Relaxed crystal structures

SrNb (P-3m1), relaxed in r2SCAN:
{"group": "P-3m1", "cell": {"a": 4.564, "c": 26.327}, "sites": [["Sr", "2c", 0, 0, 0.1993], ["Sr", "2d", "1/3", "2/3", 0.0671], ["Sr", "2d", "1/3", "2/3", 0.334], ["Nb", "2c", 0, 0, 0.4455], ["Nb", "2d", "1/3", "2/3", 0.477], ["Nb", "2d", "1/3", "2/3", 0.5823]]}

SrNb (P4/nmm), relaxed in r2SCAN:
{"group": "P4/nmm", "origin": 2, "cell": {"a": 4.67, "c": 131.031}, "sites": [["Nb", "2c", 0.25, 0.25, 0], ["Nb", "4f", 0.75, 0.25, 0.0126], ["Nb", "2c", 0.25, 0.25, 0.0253], ["Nb", "2c", 0.25, 0.25, 0.9747], ["Nb", "4f", 0.75, 0.25, 0.0378], ["Nb", "2c", 0.25, 0.25, 0.0504], ["Nb", "2c", 0.25, 0.25, 0.9496], ["Nb", "4f", 0.75, 0.25, 0.0632], ["Nb", "2c", 0.25, 0.25, 0.0755], ["Nb", "2c", 0.25, 0.25, 0.9246], ["Nb", "4f", 0.75, 0.25, 0.0884], ["Nb", "2c", 0.25, 0.25, 0.1012], ["Nb", "2c", 0.25, 0.25, 0.8992], ["Nb", "4f", 0.75, 0.25, 0.112], ["Sr", "2c", 0.25, 0.25, 0.133], ["Sr", "2c", 0.25, 0.25, 0.173], ["Sr", "2c", 0.25, 0.25, 0.2125], ["Sr", "2c", 0.25, 0.25, 0.2521], ["Sr", "2c", 0.25, 0.25, 0.2918], ["Sr", "2c", 0.25, 0.25, 0.3314], ["Sr", "2c", 0.25, 0.25, 0.3711], ["Sr", "2c", 0.25, 0.25, 0.4108], ["Sr", "2c", 0.25, 0.25, 0.4504], ["Sr", "2c", 0.25, 0.25, 0.4901], ["Sr", "2c", 0.25, 0.25, 0.5298], ["Sr", "2c", 0.25, 0.25, 0.5694], ["Sr", "2c", 0.25, 0.25, 0.6091], ["Sr", "2c", 0.25, 0.25, 0.6487], ["Sr", "2c", 0.25, 0.25, 0.6884], ["Sr", "2c", 0.25, 0.25, 0.7281], ["Sr", "2c", 0.25, 0.25, 0.7677], ["Sr", "2c", 0.25, 0.25, 0.8073], ["Sr", "2c", 0.25, 0.25, 0.8465]]}

SrNb (Pbcm), relaxed in r2SCAN:
{"group": "Pbcm", "cell": {"a": 92.848, "b": 4.673, "c": 6.653}, "sites": [["Nb", "4c", 0.0125, 0.25, 0], ["Nb", "4d", 0.0126, 0.7497, 0.25], ["Nb", "4c", 0.9625, 0.25, 0], ["Nb", "4d", 0.0375, 0.25, 0.25], ["Nb", "4c", 0.0625, 0.25, 0], ["Nb", "4d", 0.0624, 0.7499, 0.25], ["Nb", "4c", 0.9126, 0.25, 0], ["Nb", "4d", 0.0875, 0.2469, 0.25], ["Nb", "4c", 0.112, 0.25, 0], ["Nb", "4d", 0.1117, 0.7311, 0.25], ["Sr", "4d", 0.1451, -0.0007, 0.25], ["Sr", "4d", 0.183, 0.4997, 0.25], ["Sr", "4d", 0.2205, 0, 0.25], ["Sr", "4d", 0.2579, 0.5, 0.25], ["Sr", "4d", 0.2953, 0, 0.25], ["Sr", "4d", 0.3326, 0.5, 0.25], ["Sr", "4d", 0.3699, 0, 0.25], ["Sr", "4d", 0.4072, 0.5, 0.25], ["Sr", "4d", 0.4444, 0, 0.25], ["Sr", "4d", 0.4815, 0.5, 0.25]]}

SrNb (P-3m1), relaxed in r2SCAN:
{"group": "P-3m1", "cell": {"a": 4.511, "c": 179.005}, "sites": [["Nb", "2d", "1/3", "2/3", 0.0028], ["Nb", "2c", 0, 0, 0.0085], ["Nb", "2d", "2/3", "1/3", 0.0141], ["Nb", "2d", "1/3", "2/3", 0.0198], ["Nb", "2c", 0, 0, 0.0255], ["Nb", "2d", "2/3", "1/3", 0.0311], ["Nb", "2d", "1/3", "2/3", 0.0368], ["Nb", "2c", 0, 0, 0.0424], ["Nb", "2d", "2/3", "1/3", 0.048], ["Nb", "2d", "1/3", "2/3", 0.0538], ["Nb", "2c", 0, 0, 0.0593], ["Nb", "2d", "2/3", "1/3", 0.065], ["Nb", "2d", "1/3", "2/3", 0.0709], ["Nb", "2c", 0, 0, 0.0762], ["Nb", "2d", "2/3", "1/3", 0.082], ["Nb", "2d", "1/3", "2/3", 0.0878], ["Nb", "2c", 0, 0, 0.0929], ["Nb", "2d", "2/3", "1/3", 0.0993], ["Nb", "2d", "1/3", "2/3", 0.1043], ["Nb", "2c", 0, 0, 0.1082], ["Sr", "2d", "2/3", "1/3", 0.1207], ["Sr", "2d", "1/3", "2/3", 0.1405], ["Sr", "2d", "2/3", "1/3", 0.1599], ["Sr", "2c", 0, 0, 0.1795], ["Sr", "2d", "1/3", "2/3", 0.199], ["Sr", "2d", "2/3", "1/3", 0.2185], ["Sr", "2c", 0, 0, 0.2379], ["Sr", "2d", "1/3", "2/3", 0.2574], ["Sr", "2d", "2/3", "1/3", 0.2768], ["Sr", "2c", 0, 0, 0.2961], ["Sr", "2d", "1/3", "2/3", 0.3155], ["Sr", "2d", "2/3", "1/3", 0.335], ["Sr", "2c", 0, 0, 0.3544], ["Sr", "2d", "1/3", "2/3", 0.3738], ["Sr", "2d", "2/3", "1/3", 0.3932], ["Sr", "2c", 0, 0, 0.4126], ["Sr", "2d", "1/3", "2/3", 0.432], ["Sr", "2d", "2/3", "1/3", 0.4513], ["Sr", "2c", 0, 0, 0.4707], ["Sr", "2d", "1/3", "2/3", 0.4902]]}

SrNb (Cmcm), relaxed in r2SCAN:
{"group": "Cmcm", "cell": {"a": 6.049, "b": 12.178, "c": 3.426}, "sites": [["Sr", "4c", 0, 0.1477, 0.25], ["Nb", "4c", 0, 0.4232, 0.25]]}

SrNb (Pbcm), relaxed in r2SCAN:
{"group": "Pbcm", "cell": {"a": 38.04, "b": 4.496, "c": 6.653}, "sites": [["Nb", "4c", 0.0311, 0.25, 0], ["Nb", "4d", 0.0313, 0.7467, 0.25], ["Nb", "4c", 0.9064, 0.25, 0], ["Nb", "4d", 0.0931, 0.2331, 0.25], ["Sr", "4d", 0.1757, 0.5002, 0.25], ["Sr", "4d", 0.2693, -0.0001, 0.25], ["Sr", "4d", 0.3616, 0.5, 0.25], ["Sr", "4d", 0.4539, 0, 0.25]]}

SrNb (P21/c), relaxed in r2SCAN:
{"group": "P2_1/c", "cell": {"a": 75.253, "b": 4.589, "c": 6.656, "beta": 88.76}, "sites": [["Sr", "4e", 0.0231, 0, 0.2471], ["Sr", "4e", 0.0695, 0, 0.7393], ["Sr", "4e", 0.116, 0, 0.2307], ["Sr", "4e", 0.1625, 0, 0.7099], ["Sr", "4e", 0.2089, 0, 0.196], ["Sr", "4e", 0.2554, 0, 0.6845], ["Sr", "4e", 0.3019, 0.5, 0.6739], ["Sr", "4e", 0.3493, 0, 0.6629], ["Nb", "4e", 0.3909, 0.2381, 1.0241], ["Nb", "4e", 0.3909, 0.7377, 0.7782], ["Nb", "4e", 0.4216, 0.2477, 0.7685], ["Nb", "4e", 0.4216, 0.7481, 1.0189], ["Nb", "4e", 0.4529, 0.2495, 1.0113], ["Nb", "4e", 0.4529, 0.7494, 0.7612], ["Nb", "4e", 0.4843, 0.2504, 0.7537], ["Nb", "4e", 0.4843, 0.7501, 0.5037]]}
